Relaxed structures: amorphous Er0.5Zn0.5O0.91N0.23 on GaN

The learned potential PET-MAD made the insulator by melting and quenching. DFT then relaxed each cell, the stacks only partly.

A periodic stack with two interfaces, and hydrogen caps where the channel is cut (Er29Ga120H18N135O59Zn29), relaxed in r2SCAN:
390
Lattice="9.5674 5.5237 0 -9.5674 5.5237 0 0 0 48.6931" pbc="T T T"
Ga 0.043 0.071 0.007
Ga 3.246 5.488 0.032
Ga -6.378 5.529 0.382
N 0.009 1.898 0.634
N -4.753 4.607 0.597
N -1.574 4.616 0.596
N 1.603 4.629 0.626
N 4.844 4.558 0.636
N 7.993 4.648 0.582
N -3.194 7.36 0.622
N -0.031 7.378 0.623
N 3.187 7.364 0.62
N 6.363 7.357 0.611
N 3.133 1.859 0.652
N 1.593 10.118 0.685
Ga 0.002 1.858 2.57
Ga 3.179 1.874 2.621
Ga -4.753 4.591 2.609
Ga -1.585 4.603 2.552
Ga 1.59 4.608 2.57
Ga 4.801 4.598 2.574
Ga 7.967 4.61 2.555
Ga -3.188 7.364 2.564
Ga -0.011 7.361 2.572
Ga 3.189 7.363 2.574
Ga 6.382 7.357 2.562
Ga 1.573 10.115 2.641
N 0 0 3.237
N -4.784 2.762 3.237
N -1.595 2.762 3.237
N 1.595 2.762 3.237
N 4.784 2.762 3.237
N -6.378 5.524 3.237
N -3.189 5.524 3.237
N 0 5.524 3.237
N 3.189 5.524 3.237
N 6.378 5.524 3.237
N -1.595 8.286 3.237
N 1.595 8.286 3.237
Ga 0 0 5.194
Ga -4.784 2.762 5.194
Ga -1.595 2.762 5.194
Ga 1.595 2.762 5.194
Ga 4.784 2.762 5.194
Ga -6.378 5.524 5.194
Ga -3.189 5.524 5.194
Ga 0 5.524 5.194
Ga 3.189 5.524 5.194
Ga 6.378 5.524 5.194
Ga -1.595 8.286 5.194
Ga 1.595 8.286 5.194
N -3.189 1.841 5.835
N 0 1.841 5.835
N 3.189 1.841 5.835
N -7.973 4.603 5.835
N -4.784 4.603 5.835
N -1.595 4.603 5.835
N 1.595 4.603 5.835
N 4.784 4.603 5.835
N 7.973 4.603 5.835
N -3.189 7.365 5.835
N 0 7.365 5.835
N 3.189 7.365 5.835
Ga -3.189 1.841 7.791
Ga 0 1.841 7.791
Ga 3.189 1.841 7.791
Ga -7.973 4.603 7.791
Ga -4.784 4.603 7.791
Ga -1.595 4.603 7.791
Ga 1.595 4.603 7.791
Ga 4.784 4.603 7.791
Ga 7.973 4.603 7.791
Ga -3.189 7.365 7.791
Ga 0 7.365 7.791
Ga 3.189 7.365 7.791
N 0 0 8.432
N -4.784 2.762 8.432
N -1.595 2.762 8.432
N 1.595 2.762 8.432
N 4.784 2.762 8.432
N -6.378 5.524 8.432
N -3.189 5.524 8.432
N 0 5.524 8.432
N 3.189 5.524 8.432
N 6.378 5.524 8.432
N -1.595 8.286 8.432
N 1.595 8.286 8.432
Ga 0 0 10.389
Ga -4.784 2.762 10.389
Ga -1.595 2.762 10.389
Ga 1.595 2.762 10.389
Ga 4.784 2.762 10.389
Ga -6.378 5.524 10.389
Ga -3.189 5.524 10.389
Ga 0 5.524 10.389
Ga 3.189 5.524 10.389
Ga 6.378 5.524 10.389
Ga -1.595 8.286 10.389
Ga 1.595 8.286 10.389
N -3.189 1.841 11.029
N 0 1.841 11.029
N 3.189 1.841 11.029
N -7.973 4.603 11.029
N -4.784 4.603 11.029
N -1.595 4.603 11.029
N 1.595 4.603 11.029
N 4.784 4.603 11.029
N 7.973 4.603 11.029
N -3.189 7.365 11.029
N 0 7.365 11.029
N 3.189 7.365 11.029
H -3.189 1.841 12.049
H 0 1.841 12.049
H 3.189 1.841 12.049
H -7.973 4.603 12.049
H -1.595 4.603 12.049
H 4.784 4.603 12.049
H -3.189 7.365 12.049
H 0 7.365 12.049
H 3.189 7.365 12.049
H -3.189 1.841 16.009
H 0 1.841 16.009
H 3.189 1.841 16.009
H -7.973 4.603 16.009
H -1.595 4.603 16.009
H 4.784 4.603 16.009
H -3.189 7.365 16.009
H 0 7.365 16.009
H 3.189 7.365 16.009
N -3.189 1.841 17.029
N 0 1.841 17.029
N 3.189 1.841 17.029
N -7.973 4.603 17.029
N -4.784 4.603 17.029
N -1.595 4.603 17.029
N 1.595 4.603 17.029
N 4.784 4.603 17.029
N 7.973 4.603 17.029
N -3.189 7.365 17.029
N 0 7.365 17.029
N 3.189 7.365 17.029
Ga 0 0 17.669
Ga -4.784 2.762 17.669
Ga -1.595 2.762 17.669
Ga 1.595 2.762 17.669
Ga 4.784 2.762 17.669
Ga -6.378 5.524 17.669
Ga -3.189 5.524 17.669
Ga 0 5.524 17.669
Ga 3.189 5.524 17.669
Ga 6.378 5.524 17.669
Ga -1.595 8.286 17.669
Ga 1.595 8.286 17.669
N 0 0 19.626
N -4.784 2.762 19.626
N -1.595 2.762 19.626
N 1.595 2.762 19.626
N 4.784 2.762 19.626
N -6.378 5.524 19.626
N -3.189 5.524 19.626
N 0 5.524 19.626
N 3.189 5.524 19.626
N 6.378 5.524 19.626
N -1.595 8.286 19.626
N 1.595 8.286 19.626
Ga -3.189 1.841 20.266
Ga 0 1.841 20.266
Ga 3.189 1.841 20.266
Ga -7.973 4.603 20.266
Ga -4.784 4.603 20.266
Ga -1.595 4.603 20.266
Ga 1.595 4.603 20.266
Ga 4.784 4.603 20.266
Ga 7.973 4.603 20.266
Ga -3.189 7.365 20.266
Ga 0 7.365 20.266
Ga 3.189 7.365 20.266
N -3.189 1.841 22.223
N 0 1.841 22.223
N 3.189 1.841 22.223
N -7.973 4.603 22.223
N -4.784 4.603 22.223
N -1.595 4.603 22.223
N 1.595 4.603 22.223
N 4.784 4.603 22.223
N 7.973 4.603 22.223
N -3.189 7.365 22.223
N 0 7.365 22.223
N 3.189 7.365 22.223
Ga 0 0 22.863
Ga -4.784 2.762 22.863
Ga -1.595 2.762 22.863
Ga 1.595 2.762 22.863
Ga 4.784 2.762 22.863
Ga -6.378 5.524 22.863
Ga -3.189 5.524 22.863
Ga 0 5.524 22.863
Ga 3.189 5.524 22.863
Ga 6.378 5.524 22.863
Ga -1.595 8.286 22.863
Ga 1.595 8.286 22.863
N 0 0 24.82
N -4.784 2.762 24.82
N -1.595 2.762 24.82
N 1.595 2.762 24.82
N 4.784 2.762 24.82
N -6.378 5.524 24.82
N -3.189 5.524 24.82
N 0 5.524 24.82
N 3.189 5.524 24.82
N 6.378 5.524 24.82
N -1.595 8.286 24.82
N 1.595 8.286 24.82
Ga -4.792 4.601 25.439
Ga -3.185 1.842 25.478
Ga 0.006 1.84 25.506
Ga 3.19 1.852 25.48
Ga -1.585 4.594 25.459
Ga 1.589 4.6 25.478
Ga 4.78 4.6 25.491
Ga 7.97 4.606 25.493
Ga -3.183 7.378 25.457
Ga -0.004 7.364 25.481
Ga 3.192 7.363 25.468
Ga 1.582 10.127 25.473
N -3.183 1.849 27.437
N 3.194 1.864 27.425
N -4.808 4.613 27.373
N -1.585 4.572 27.412
N 1.563 4.599 27.433
N -3.142 7.384 27.393
N -0.004 7.356 27.447
N 3.205 7.357 27.423
N 1.546 10.119 27.426
N 0.013 1.835 27.485
N 4.755 4.593 27.464
N 7.94 4.621 27.467
Ga -3.191 5.525 27.91
Ga -4.784 2.795 28.049
Ga -6.415 5.531 28.001
Ga 1.608 8.274 28.049
Ga -1.587 2.748 28.112
Ga 1.611 2.759 28.146
Ga -0.024 5.51 28.081
Ga 3.142 5.516 28.061
Ga 6.331 5.541 28.085
Ga -4.742 8.244 28.121
Ga -1.568 8.309 28.113
Ga 9.537 5.52 28.155
O -3.193 5.503 29.745
O -6.519 5.549 29.822
O -4.672 2.805 29.893
O 1.681 8.258 29.892
O -1.581 2.728 30.002
O 1.636 2.963 29.996
O -0.127 5.537 29.983
O 2.964 5.523 29.963
O 6.184 5.593 29.99
N -4.618 8.139 30.025
O -1.532 8.354 30.013
O -0.116 10.971 30.025
Zn -4.934 6.298 30.55
Zn 3.37 3.567 30.601
Zn 1.611 10.095 30.561
Zn -3.222 3.787 30.744
Zn 1.339 6.608 30.75
Zn 6.36 3.746 30.761
Er -1.87 6.484 31.083
Er 4.449 6.671 31.067
Er 0.09 3.659 31.35
Er 7.881 6.407 31.26
Zn -0.439 9.016 31.829
O -4.624 4.981 32.008
O -1.792 4.537 32.136
O 4.31 3.966 32.391
O 0.101 7.144 32.4
O -0.18 1.869 32.559
N 7.56 4.444 32.569
O 5.979 7.064 32.596
N 1.446 9.712 32.592
Zn -6.266 4.553 32.758
O 3.136 6.677 32.877
Zn -8.874 5.813 33.177
O -2.73 6.798 33.217
Zn 5.865 5.175 33.323
Zn -4.271 7.931 33.289
O 0.771 4.432 33.379
Zn -3.366 4.749 33.478
Zn 1.736 7.906 33.516
Er -0.835 5.875 34.025
Er 2.993 4.538 34.053
O -5.442 4.275 34.522
Zn 7.978 4.66 34.513
Er 4.638 7.502 34.525
O -0.222 0.568 34.829
Er -0.206 2.823 34.873
O -2.07 4.101 34.881
N 4.268 2.482 35.008
N 4.94 5.385 35.049
Zn -5.179 6.144 35.304
O 2.546 7.523 35.41
Zn 5.735 3.586 35.657
O 1.73 4.031 35.869
N -0.343 6.514 36.142
N -2.107 9.757 36.383
O 5.247 7.816 36.642
Zn -0.753 8.337 36.588
Zn -3.013 3.748 36.723
Er -6.568 3.99 36.705
O -4.532 5.193 36.791
O -7.378 6.131 36.764
Er 0.045 0.147 36.937
O -0.72 2.295 36.892
Er 1.774 6.068 36.87
Er 2.919 2.672 37.204
O 0.905 9.203 37.166
Zn -1.342 5.648 37.396
Er 5.695 5.841 37.404
O 3.849 4.776 37.858
N -2.226 4.514 38.506
O 1.563 3.343 38.863
O -6.177 4.105 38.925
Er -4.438 5.354 38.896
Er -0.525 2.904 39.012
O 1.883 6.532 38.969
O -5.709 7.111 39.012
O 0.011 0.696 39.075
O 6.506 6.02 39.436
Er 2.913 4.762 39.83
Er -7.564 6.047 39.916
Zn 8.208 5.402 40.052
Er 2.477 8.177 40.208
Zn -2.251 4.934 40.632
Zn -4.446 7.738 40.583
N 4.635 3.952 41.043
N -3.732 6.022 41.025
O -1.11 3.545 41.052
O 1.502 9.817 41.14
N 3.744 6.843 41.492
O 1.305 1.494 41.603
Er 5.765 5.703 41.618
O 8.027 4.938 41.842
Zn 2.083 2.659 42.931
Zn 4.432 3.459 42.941
Er -8.967 5.325 42.914
Zn 2.623 5.858 42.899
Zn 4.24 8.073 42.961
Er -0.699 3.439 43.159
Er -4.069 6.006 43.276
Zn -2.146 9.262 43.254
N 1.398 4.451 43.379
O 5.702 4.743 43.734
N -5.836 7.489 43.881
N -4.846 4.06 43.98
O -2.268 2.172 44.065
O -1.947 4.988 44.124
O 0.469 1.7 44.233
O -2.745 7.662 44.189
N 3.199 6.797 44.528
O -0.88 10.037 44.492
O -7.729 4.854 44.644
Er -3.159 3.627 45.438
Er 3.082 8.785 45.392
Er -1.32 0.954 45.532
Er 2.266 1.334 45.485
Er 1.851 4.94 45.644
Er -1.509 6.479 45.649
Er 5.891 3.511 45.696
Zn 4.655 6.392 45.825
Zn 0.156 9.486 46.021
O 1.649 2.999 46.745
O 6.353 5.521 46.658
O -1.726 2.632 46.827
O -4.82 2.787 46.791
O -2.972 5.462 46.76
O 0.171 5.678 46.76
O -1.751 8.39 46.793
O 0.328 0.222 46.894
O 3.494 5.287 46.937
O -4.976 7.875 46.856
O 1.499 8.454 46.88
Ga -1.6 2.771 48.629
Ga 1.564 2.821 48.575
Ga -3.15 5.548 48.596
Ga 0.024 5.544 48.623
Ga 6.378 5.536 48.581
Ga -4.821 8.233 48.633
Ga 4.781 8.265 48.645
Ga -1.619 8.316 48.657
Ga 1.572 8.269 48.688

A periodic stack with two interfaces, and hydrogen caps where the channel is cut (Er29Ga120H18N135O59Zn29), relaxed in r2SCAN:
390
Lattice="9.5674 5.5237 0 -9.5674 5.5237 0 0 0 48.4137" pbc="T T T"
Ga 0.045 5.527 0.042
Ga 3.187 5.458 0.004
Ga 4.808 8.227 0.042
Ga -3.17 5.48 0.369
N -0.034 1.811 0.63
N 3.183 1.867 0.583
N 4.824 4.559 0.558
N -3.212 7.346 0.598
N 3.209 7.314 0.639
N 6.393 7.316 0.637
N 0.014 7.392 0.62
N -1.615 10.075 0.611
N 1.642 10.098 0.634
N -4.779 4.562 0.653
N -1.557 4.593 0.692
N 1.597 4.574 0.667
Ga 3.186 1.852 2.534
Ga 4.795 4.596 2.535
Ga 0.003 1.838 2.567
Ga -7.967 4.601 2.571
Ga -4.809 4.59 2.627
Ga -1.57 4.589 2.645
Ga 1.6 4.591 2.59
Ga 7.968 4.604 2.563
Ga -3.198 7.393 2.603
Ga 0.004 7.377 2.578
Ga 3.185 7.355 2.591
Ga 6.385 7.35 2.58
N 0 0 3.237
N -4.784 2.762 3.237
N -1.595 2.762 3.237
N 1.595 2.762 3.237
N 4.784 2.762 3.237
N -6.378 5.524 3.237
N -3.189 5.524 3.237
N 0 5.524 3.237
N 3.189 5.524 3.237
N 6.378 5.524 3.237
N -1.595 8.286 3.237
N 1.595 8.286 3.237
Ga 0 0 5.194
Ga -4.784 2.762 5.194
Ga -1.595 2.762 5.194
Ga 1.595 2.762 5.194
Ga 4.784 2.762 5.194
Ga -6.378 5.524 5.194
Ga -3.189 5.524 5.194
Ga 0 5.524 5.194
Ga 3.189 5.524 5.194
Ga 6.378 5.524 5.194
Ga -1.595 8.286 5.194
Ga 1.595 8.286 5.194
N -3.189 1.841 5.835
N 0 1.841 5.835
N 3.189 1.841 5.835
N -7.973 4.603 5.835
N -4.784 4.603 5.835
N -1.595 4.603 5.835
N 1.595 4.603 5.835
N 4.784 4.603 5.835
N 7.973 4.603 5.835
N -3.189 7.365 5.835
N 0 7.365 5.835
N 3.189 7.365 5.835
Ga -3.189 1.841 7.792
Ga 0 1.841 7.792
Ga 3.189 1.841 7.792
Ga -7.973 4.603 7.792
Ga -4.784 4.603 7.792
Ga -1.595 4.603 7.792
Ga 1.595 4.603 7.792
Ga 4.784 4.603 7.792
Ga 7.973 4.603 7.792
Ga -3.189 7.365 7.792
Ga 0 7.365 7.792
Ga 3.189 7.365 7.792
N 0 0 8.432
N -4.784 2.762 8.432
N -1.595 2.762 8.432
N 1.595 2.762 8.432
N 4.784 2.762 8.432
N -6.378 5.524 8.432
N -3.189 5.524 8.432
N 0 5.524 8.432
N 3.189 5.524 8.432
N 6.378 5.524 8.432
N -1.595 8.286 8.432
N 1.595 8.286 8.432
Ga 0 0 10.389
Ga -4.784 2.762 10.389
Ga -1.595 2.762 10.389
Ga 1.595 2.762 10.389
Ga 4.784 2.762 10.389
Ga -6.378 5.524 10.389
Ga -3.189 5.524 10.389
Ga 0 5.524 10.389
Ga 3.189 5.524 10.389
Ga 6.378 5.524 10.389
Ga -1.595 8.286 10.389
Ga 1.595 8.286 10.389
N -3.189 1.841 11.029
N 0 1.841 11.029
N 3.189 1.841 11.029
N -7.973 4.603 11.029
N -4.784 4.603 11.029
N -1.595 4.603 11.029
N 1.595 4.603 11.029
N 4.784 4.603 11.029
N 7.973 4.603 11.029
N -3.189 7.365 11.029
N 0 7.365 11.029
N 3.189 7.365 11.029
H -3.189 1.841 12.049
H 0 1.841 12.049
H 3.189 1.841 12.049
H -7.973 4.603 12.049
H -1.595 4.603 12.049
H 4.784 4.603 12.049
H -3.189 7.365 12.049
H 0 7.365 12.049
H 3.189 7.365 12.049
H -3.189 1.841 16.009
H 0 1.841 16.009
H 3.189 1.841 16.009
H -7.973 4.603 16.009
H -1.595 4.603 16.009
H 4.784 4.603 16.009
H -3.189 7.365 16.009
H 0 7.365 16.009
H 3.189 7.365 16.009
N -3.189 1.841 17.029
N 0 1.841 17.029
N 3.189 1.841 17.029
N -7.973 4.603 17.029
N -4.784 4.603 17.029
N -1.595 4.603 17.029
N 1.595 4.603 17.029
N 4.784 4.603 17.029
N 7.973 4.603 17.029
N -3.189 7.365 17.029
N 0 7.365 17.029
N 3.189 7.365 17.029
Ga 0 0 17.669
Ga -4.784 2.762 17.669
Ga -1.595 2.762 17.669
Ga 1.595 2.762 17.669
Ga 4.784 2.762 17.669
Ga -6.378 5.524 17.669
Ga -3.189 5.524 17.669
Ga 0 5.524 17.669
Ga 3.189 5.524 17.669
Ga 6.378 5.524 17.669
Ga -1.595 8.286 17.669
Ga 1.595 8.286 17.669
N 0 0 19.626
N -4.784 2.762 19.626
N -1.595 2.762 19.626
N 1.595 2.762 19.626
N 4.784 2.762 19.626
N -6.378 5.524 19.626
N -3.189 5.524 19.626
N 0 5.524 19.626
N 3.189 5.524 19.626
N 6.378 5.524 19.626
N -1.595 8.286 19.626
N 1.595 8.286 19.626
Ga -3.189 1.841 20.266
Ga 0 1.841 20.266
Ga 3.189 1.841 20.266
Ga -7.973 4.603 20.266
Ga -4.784 4.603 20.266
Ga -1.595 4.603 20.266
Ga 1.595 4.603 20.266
Ga 4.784 4.603 20.266
Ga 7.973 4.603 20.266
Ga -3.189 7.365 20.266
Ga 0 7.365 20.266
Ga 3.189 7.365 20.266
N -3.189 1.841 22.223
N 0 1.841 22.223
N 3.189 1.841 22.223
N -7.973 4.603 22.223
N -4.784 4.603 22.223
N -1.595 4.603 22.223
N 1.595 4.603 22.223
N 4.784 4.603 22.223
N 7.973 4.603 22.223
N -3.189 7.365 22.223
N 0 7.365 22.223
N 3.189 7.365 22.223
Ga 0 0 22.863
Ga -4.784 2.762 22.863
Ga -1.595 2.762 22.863
Ga 1.595 2.762 22.863
Ga 4.784 2.762 22.863
Ga -6.378 5.524 22.863
Ga -3.189 5.524 22.863
Ga 0 5.524 22.863
Ga 3.189 5.524 22.863
Ga 6.378 5.524 22.863
Ga -1.595 8.286 22.863
Ga 1.595 8.286 22.863
N 0 0 24.82
N -4.784 2.762 24.82
N -1.595 2.762 24.82
N 1.595 2.762 24.82
N 4.784 2.762 24.82
N -6.378 5.524 24.82
N -3.189 5.524 24.82
N 0 5.524 24.82
N 3.189 5.524 24.82
N 6.378 5.524 24.82
N -1.595 8.286 24.82
N 1.595 8.286 24.82
Ga 4.778 4.611 25.436
Ga 7.968 4.601 25.444
Ga -3.184 1.855 25.475
Ga -0.004 1.855 25.486
Ga 3.181 1.851 25.461
Ga -4.773 4.617 25.496
Ga -1.604 4.606 25.514
Ga 1.587 4.594 25.476
Ga -3.183 7.358 25.471
Ga 0.011 7.365 25.482
Ga 3.182 7.379 25.466
Ga 1.59 10.12 25.475
N -3.188 1.894 27.446
N -0.021 1.877 27.446
N 3.173 1.884 27.412
N 1.566 4.583 27.428
N 7.938 4.615 27.383
N 4.752 4.659 27.365
N -3.167 7.387 27.407
N 3.162 7.43 27.405
N 1.56 10.136 27.445
N -1.617 4.625 27.492
N -4.778 4.664 27.469
N 0.029 7.372 27.456
Ga -4.807 2.803 28.045
Ga 4.792 2.816 27.965
Ga 9.511 5.548 28.011
Ga -6.412 5.571 28.004
Ga 3.144 5.558 28.002
Ga 6.346 5.555 27.973
Ga -1.574 8.304 28.03
Ga 1.591 2.763 28.147
Ga 0.003 5.523 28.083
Ga -1.597 2.791 28.163
Ga -3.181 5.597 28.243
Ga 1.589 8.308 28.159
O 4.89 2.883 29.78
O 6.275 5.568 29.842
O 9.31 5.574 29.844
O 2.982 5.781 29.779
O -6.558 5.662 29.874
O 4.689 8.326 29.911
O -1.431 8.36 29.897
O 1.485 2.626 30.019
O 0.022 5.513 29.967
O -1.601 2.784 30.1
O 1.561 8.415 30.132
N -3.169 5.72 30.168
Zn -3.143 9.193 30.561
Zn -6.38 3.851 30.7
Zn 4.61 6.36 30.663
Zn 1.335 0.861 30.813
Zn -1.525 6.577 30.789
Zn 0.1 3.711 30.852
Er -4.969 6.702 31.019
Zn -0.053 9.439 31.02
Er 7.75 6.308 31.244
Er -3.332 3.774 31.303
Er 1.569 6.399 31.302
O -2.098 9.831 32.102
O -5.264 4.68 32.171
O 5.94 7.197 32.152
O 3.393 5.819 32.293
N -8.716 5.339 32.419
O -0.398 7.038 32.517
O -4.84 8.239 32.536
O 0.984 4.436 32.554
O -1.961 3.913 32.935
Er 3.086 3.858 33.246
O 2.496 8.319 33.648
Er 4.4 7.111 33.663
Er -6.717 4.944 33.836
Er -3.242 9.128 33.791
Zn 0.103 0.687 33.922
Er -0.58 5.249 33.887
Er 0.28 8.479 34.28
Zn -2.256 2.701 34.443
O 4.659 4.917 34.472
O 2.583 2.099 34.561
O -3.432 7.392 35.069
O -1.564 9.47 35.209
N -0.648 1.739 35.303
O 1.182 10.24 35.334
O -0.003 6.757 35.427
N 5.753 7.537 35.452
Zn 0.954 2.796 35.56
Zn -5.37 7.393 35.739
O -1.784 4.466 35.759
N -5.378 5.197 35.767
Zn -3.392 5.607 35.959
Zn -4.826 3.38 36.356
Er 5.039 5.626 36.554
N 1.265 4.314 36.722
Er 9.113 5.347 36.806
Zn -6.905 5.141 36.856
Er -2.689 8.476 36.996
N 4.619 3.234 37.207
Er -2.095 2.602 37.261
Er -0.561 5.671 37.313
Zn 2.198 5.898 37.372
Zn 2.742 3.363 37.477
O 6.836 5.41 37.528
O 3.71 6.931 37.623
O -2.606 6.438 37.678
O -0.9 9.095 38.024
O -3.906 3.462 38.124
O -8.188 5.203 38.138
O -0.857 1.34 38.554
O -1.251 4.113 38.672
O 0.987 6.533 38.771
O 2.463 2.408 39.168
Zn -4.974 8.102 39.155
Er 0.846 8.694 39.16
Er -3.095 5.19 39.488
Er 0.378 2.886 39.596
Er 4.332 8.008 39.61
Er 7.634 5.06 39.731
O 2.786 9.302 39.798
O -3.44 9.03 39.962
Er -7.12 5.921 40.243
O -4.924 6.407 40.305
Zn 1.934 6.028 40.6
O -0.149 9.786 40.666
O 3.831 6.298 40.912
N -3.91 3.776 41.038
O 0.749 4.525 41.045
O -2.053 6.374 41.014
N 0.733 1.562 41.443
Zn -3.329 7.807 41.403
Zn -2.89 2.4 41.465
N 7.035 6.132 41.7
N 1.237 7.401 42.098
Er -0.417 5.939 42.225
O -6.802 5.06 42.343
Zn 1.259 3.067 42.44
Zn 5.214 6.013 42.388
Zn -0.834 1.22 42.492
Er -4.711 5.275 42.467
Er 0.851 9.555 42.497
Zn 2.91 7.149 42.901
O -4.036 7.381 43.136
O 1.431 4.175 43.91
N 4.435 6.885 43.967
O -0.483 9.235 44.146
O -1.165 6.048 44.249
O -1.058 2.03 44.287
O -3.797 4.856 44.451
Er -3.327 6.928 45.039
Er -3.113 1.844 45.238
Er -0.385 4.093 45.302
Er 3.015 3.611 45.408
Er -0.002 7.479 45.416
Zn 3.433 7.019 45.676
Zn -1.515 10.013 45.67
Zn 0.25 1.42 45.771
Zn -4.996 4.368 45.806
Zn -7.781 4.656 46.085
O -4.732 8.177 46.34
N 1.264 2.907 46.436
N -6.203 5.609 46.438
O 6.606 5.603 46.413
O -1.777 8.088 46.474
O 1.842 8.132 46.467
N 0.041 10.76 46.535
O -1.868 3.067 46.602
O 3.16 5.344 46.58
O 4.855 8.131 46.595
O -0.053 5.697 46.663
Ga -4.799 8.253 48.21
Ga 1.534 2.749 48.296
Ga 6.405 5.496 48.29
Ga -6.353 5.559 48.314
Ga -1.612 2.757 48.394
Ga -1.608 8.248 48.362
Ga 1.654 8.256 48.394
Ga 0.004 10.996 48.4
